Relaxed crystal structures

CuBO3 (R-3c), relaxed in r2SCAN+U:
{"group": "R-3c", "cell": {"a": 4.548, "c": 14.234}, "sites": [["Cu", "6b", 0, 0, 0], ["B", "6a", 0, 0, 0.25], ["O", "18e", 0.3019, 0, 0.25]]}

Cu3ScO6 (Cmmm), relaxed in r2SCAN+U:
{"group": "Cmmm", "cell": {"a": 6.761, "b": 9.58, "c": 3.141}, "sites": [["Cu", "2a", 0, 0, 0], ["Cu", "4f", 0.25, 0.25, 0.5], ["Sc", "2b", 0.5, 0, 0], ["O", "4j", 0, 0.3528, 0.5], ["O", "8p", 0.1993, 0.126, 0]]}

TlCu3O6 (Cmmm), relaxed in r2SCAN+U:
{"group": "Cmmm", "cell": {"a": 6.973, "b": 9.758, "c": 3.158}, "sites": [["Cu", "2a", 0, 0, 0], ["Cu", "4f", 0.25, 0.25, 0.5], ["Tl", "2b", 0.5, 0, 0], ["O", "4j", 0, 0.3375, 0.5], ["O", "8p", 0.1922, 0.1267, 0]]}

Cu2BeO3 (P-4m2), relaxed in r2SCAN+U:
{"group": "P-4m2", "cell": {"a": 2.638, "c": 7.856}, "sites": [["O", "1a", 0, 0, 0], ["Cu", "2g", 0, 0.5, 0.1742], ["O", "2e", 0, 0, 0.3573], ["Be", "1c", 0.5, 0.5, 0.5]]}

Cu3BeO4 (P42/mmc), relaxed in HSE06:
{"group": "P4_2/mmc", "cell": {"a": 2.849, "c": 19.21}, "sites": [["Cu", "2a", 0, 0, 0], ["Cu", "4h", 0.5, 0.5, 0.1359], ["Be", "2e", 0, 0, 0.25], ["O", "4i", 0, 0.5, 0.0679], ["O", "4i", 0, 0.5, 0.2042]]}
